Relaxed surfaces of Se2CoZn (P-4m2)

Miller indices refer to the conventional cell with roughly a = 3.9 Å, c = 11.1 Å. A slab's termination, or an adsorbate's site, needn't be the most stable one. Unless it was free, the lattice is the bulk crystal's, which may come from another functional.

A (110) slab (8 Co, 16 Se and 8 Zn atoms), relaxed in r2SCAN+rVV10:
32
Lattice="5.5539 0 0 0 11.1637 0 0 0 25.1988" pbc="T T F"
Zn 1.423 4.107 8.149
Se 5.394 2.516 8.31
Se 2.969 5.745 8.273
Se 2.878 -0.001 8.393
Se 5.451 8.435 8.4
Co 1.39 9.809 9.524
Co 1.434 1.33 9.714
Zn 4.167 4.131 9.725
Zn 1.357 6.958 9.681
Co 4.145 9.784 9.862
Se 2.744 2.731 11.169
Se 0.008 5.547 11.177
Se 2.715 8.43 11.235
Se 0.018 11.162 11.22
Co 4.118 1.371 12.545
Zn 1.445 4.198 12.586
Zn 4.221 6.958 12.614
Co 1.341 9.785 12.655
Se 5.492 2.727 13.965
Se 2.785 5.609 14.024
Se 5.521 8.425 14.031
Se 2.794 11.158 13.979
Co 1.367 1.371 15.337
Zn 4.134 4.199 15.52
Zn 1.389 7.025 15.476
Co 4.21 9.826 15.486
Co 4.166 1.348 15.676
Se 2.672 2.721 16.8
Se 0.1 11.157 16.806
Se 0.191 5.412 16.928
Se 2.616 8.641 16.891
Zn 4.2 7.05 17.052

A (110) slab (8 Co, 16 Se and 8 Zn atoms, net moment 2 μB), relaxed in r2SCAN+rVV10 with the first 16 atoms held:
32
Lattice="5.5539 0 0 0 11.1637 0 0 0 26.5962" pbc="T T F"
Se 2.777 0 11.202
Se 0 2.718 11.202
Se 2.777 5.582 11.202
Se 0 8.445 11.202
Co 1.388 1.356 12.599
Zn 4.165 4.153 12.599
Zn 1.388 7.011 12.599
Co 4.165 9.808 12.599
Se 0 0 13.997
Se 2.777 2.718 13.997
Se 0 5.582 13.997
Se 2.777 8.445 13.997
Co 4.165 1.356 15.394
Zn 1.388 4.153 15.394
Zn 4.165 7.011 15.394
Co 1.388 9.808 15.394
Se 2.747 8.457 7.997
Se 5.459 5.543 8.15
Zn 0.505 7.813 8.571
Se 0.088 11.153 8.562
Zn 3.745 6.729 9.372
Co 4.326 9.473 9.39
Co 1.517 9.813 9.784
Zn 0.946 4.54 10.03
Co 5.184 0.285 10.899
Se 0.097 8.467 16.665
Se 2.841 11.106 16.689
Se 5.54 2.699 16.765
Se 2.659 5.691 16.798
Co 1.802 1.677 17.914
Zn 3.607 3.806 17.853
Se 2.718 2.641 19.694

A (114) slab (12 Co, 24 Se and 12 Zn atoms), relaxed in r2SCAN+rVV10:
48
Lattice="5.5539 0 0 0 15.7986 0 0 0 23.9967" pbc="T T F"
Se 5.499 3.946 6.838
Se 0.019 15.735 6.841
Se 5.443 7.904 6.964
Se 0.02 11.764 6.98
Co 1.179 13.764 7.447
Zn 1.071 1.964 7.491
Zn 1.026 5.916 7.598
Co 0.776 9.793 8.038
Zn 4.26 3.951 8.922
Zn 4.298 15.753 8.884
Co 4.239 7.893 9.01
Co 4.3 11.798 8.966
Se 2.904 13.745 9.048
Se 2.872 1.949 9.056
Se 2.852 5.95 9.135
Se 2.886 9.862 9.085
Se 0.066 3.984 10.997
Se 0.076 7.898 10.981
Co 1.503 9.831 11.035
Se 0.107 11.776 10.95
Zn 1.49 13.8 11.036
Se 0.08 15.788 10.963
Zn 1.477 1.989 11.068
Co 1.454 5.932 11.082
Co 4.231 7.862 12.919
Zn 4.254 11.805 12.933
Co 4.28 3.963 12.966
Se 2.853 5.897 13.019
Se 2.843 9.81 13.004
Se 2.857 13.804 13.038
Zn 4.267 15.792 12.964
Se 2.884 2.018 13.051
Se 0.11 3.932 14.916
Se 0.075 7.843 14.866
Se 0.095 11.845 14.945
Se 0.128 0.049 14.953
Co 1.524 1.996 15.035
Co 1.463 5.901 14.991
Zn 1.483 9.843 15.079
Zn 1.521 13.84 15.117
Co 3.557 4 15.969
Zn 3.803 7.879 16.403
Zn 3.848 11.831 16.51
Co 3.959 0.03 16.556
Se 2.797 2.029 17.023
Se 2.667 5.891 17.037
Se 2.722 9.849 17.162
Se 2.797 13.858 17.16

A (101) slab (12 Co, 24 Se and 12 Zn atoms), relaxed in r2SCAN+rVV10 with the first 20 atoms held:
48
Lattice="7.8796 0 0 -3.9147 11.8385 0 0 0 24.7362" pbc="T T F"
Zn 1.945 5.3 10.296
Zn 5.885 5.3 10.296
Se 1.932 0.597 10.725
Se 5.872 0.597 10.725
Zn -0.038 1.95 11.203
Zn 3.902 1.95 11.203
Se -0.025 9.216 11.678
Se 3.915 9.216 11.678
Co -1.995 10.495 12.129
Co 1.945 10.495 12.129
Se 1.932 5.997 12.631
Se 5.872 5.997 12.631
Co -0.038 7.282 13.084
Co 3.902 7.282 13.084
Se -0.05 2.642 13.536
Se 3.89 2.642 13.536
Zn 1.92 3.989 14.011
Zn 5.859 3.989 14.011
Se -2.008 11.124 14.44
Se 1.932 11.124 14.44
Se 1.95 1.702 6.883
Se 5.89 1.702 6.883
Zn -0.023 2.582 7.84
Zn 3.917 2.582 7.84
Se -0.029 10.456 8.129
Se 3.911 10.456 8.129
Co -1.982 11.703 8.432
Co 1.958 11.703 8.432
Se -2.009 7.251 8.875
Se 1.931 7.251 8.875
Co -0.05 8.48 9.375
Co 3.889 8.48 9.375
Se -0.026 3.945 9.828
Se 3.913 3.945 9.828
Co -1.91 8.662 14.004
Co 2.03 8.662 14.004
Zn -0.067 0.578 14.986
Zn 3.873 0.578 14.986
Se 0.051 8.086 15.336
Se 3.991 8.086 15.336
Co 0.038 5.76 15.412
Co 3.978 5.76 15.412
Se 1.998 4.807 16.386
Se 5.938 4.807 16.386
Zn 1.961 2.484 17.007
Zn 5.901 2.484 17.007
Se -0.009 1.235 17.336
Se 3.931 1.235 17.336

A (100) slab (12 Co, 24 Se and 12 Zn atoms), relaxed in r2SCAN+rVV10 with the first 16 atoms held:
48
Lattice="7.8796 0 0 0 11.1637 0 0 0 23.8692" pbc="T T F"
Se 1.932 2.718 10.95
Se 5.872 2.718 10.95
Zn 3.902 4.153 10.95
Zn 7.842 4.153 10.95
Se 1.932 8.445 10.95
Se 5.872 8.445 10.95
Co 3.902 9.808 10.95
Co 7.842 9.808 10.95
Se 3.89 0 12.92
Se 7.829 0 12.92
Co 1.92 1.356 12.92
Co 5.859 1.356 12.92
Se 3.89 5.582 12.92
Se 7.829 5.582 12.92
Zn 1.92 7.011 12.92
Zn 5.859 7.011 12.92
Se 1.965 8.352 6.835
Se 5.905 8.352 6.835
Se 1.956 2.607 6.861
Se 5.896 2.607 6.861
Co 3.929 9.531 7.339
Co 7.868 9.531 7.339
Zn 3.926 3.752 7.505
Zn 7.866 3.752 7.505
Co 1.959 1.398 8.928
Co 5.898 1.398 8.928
Zn 1.947 7.074 8.884
Zn 5.886 7.074 8.884
Se 3.923 0.029 9.011
Se 7.863 0.029 9.011
Se 3.917 5.616 8.992
Se 7.857 5.616 8.992
Se 1.903 2.772 14.84
Se 5.843 2.772 14.84
Se 1.921 8.466 14.889
Se 5.861 8.466 14.889
Co 3.899 9.845 14.942
Co 7.839 9.845 14.942
Zn 3.871 4.235 14.988
Zn 7.811 4.235 14.988
Zn 1.908 6.62 16.401
Zn 5.848 6.62 16.401
Co 1.92 1.06 16.453
Co 5.859 1.06 16.453
Se 3.896 11.077 16.977
Se 7.835 11.077 16.977
Se 3.878 5.48 17.067
Se 7.818 5.48 17.067

A (100) slab (24 Co, 48 Se and 24 Zn atoms), relaxed in r2SCAN+rVV10:
96
Lattice="7.8796 0 0 0 22.3275 0 0 0 25.8391" pbc="T T F"
Se 1.923 2.612 6.888
Se 5.863 2.612 6.888
Se 1.747 8.595 6.944
Se 5.687 8.595 6.944
Zn 3.893 3.721 7.53
Zn 7.833 3.721 7.53
Co 3.694 9.402 7.969
Co 7.634 9.402 7.969
Zn 1.874 7.068 8.804
Zn 5.814 7.068 8.804
Se 3.822 16.729 8.805
Se 7.762 16.729 8.805
Co 1.928 1.322 8.94
Co 5.868 1.322 8.94
Se 3.878 22.316 8.925
Se 7.818 22.316 8.925
Se 3.852 5.66 8.983
Se 7.792 5.66 8.983
Se 3.778 11.482 9.076
Se 7.718 11.482 9.076
Zn 1.851 17.882 9.472
Zn 5.791 17.882 9.472
Co 1.816 11.65 10.496
Co 5.755 11.65 10.496
Zn 3.828 15.438 10.841
Zn 7.768 15.438 10.841
Se 1.913 2.817 10.86
Se 5.853 2.817 10.86
Se 1.979 8.558 10.882
Se 5.918 8.558 10.882
Co 3.931 9.931 10.936
Co 7.871 9.931 10.936
Co 3.829 21.114 10.91
Co 7.769 21.114 10.91
Zn 3.883 4.249 10.995
Zn 7.823 4.249 10.995
Se 1.855 13.998 11.044
Se 5.795 13.998 11.044
Se 1.855 19.743 10.971
Se 5.795 19.743 10.971
Co 1.88 1.529 12.821
Co 5.82 1.529 12.821
Se 3.835 0.126 12.927
Se 7.775 0.126 12.927
Se 0.017 5.691 12.945
Se 3.956 5.691 12.945
Zn 1.991 7.138 12.913
Zn 5.931 7.138 12.913
Se 0.004 11.29 12.912
Se 3.944 11.29 12.912
Se 3.823 16.855 12.894
Se 7.763 16.855 12.894
Zn 1.848 18.301 12.927
Zn 5.788 18.301 12.927
Co 1.959 12.692 13.018
Co 5.899 12.692 13.018
Se 1.984 2.834 14.795
Se 5.924 2.834 14.795
Zn 3.896 15.412 14.845
Zn 7.836 15.412 14.845
Se 1.984 8.58 14.868
Se 5.924 8.58 14.868
Co 0.01 9.95 14.929
Co 3.95 9.95 14.929
Co 3.848 21.095 14.903
Co 7.788 21.095 14.903
Zn 0.012 4.275 14.998
Zn 3.951 4.275 14.998
Se 1.926 13.98 14.979
Se 5.866 13.98 14.979
Se 1.861 19.722 14.957
Se 5.8 19.722 14.957
Co 2.024 0.486 15.343
Co 5.963 0.486 15.343
Zn 1.988 6.718 16.367
Zn 5.928 6.718 16.367
Se 0.061 0.319 16.763
Se 4.001 0.319 16.763
Se 3.901 11.153 16.915
Se 7.841 11.153 16.915
Co 1.911 12.486 16.899
Co 5.851 12.486 16.899
Se 3.927 16.824 16.856
Se 7.867 16.824 16.856
Se 0.017 5.565 17.034
Se 3.957 5.565 17.034
Zn 1.965 18.231 17.035
Zn 5.905 18.231 17.035
Co 0.145 20.566 17.87
Co 4.085 20.566 17.87
Zn 3.886 14.884 18.309
Zn 7.826 14.884 18.309
Se 2.092 19.759 18.895
Se 6.032 19.759 18.895
Se 1.916 13.776 18.951
Se 5.856 13.776 18.951
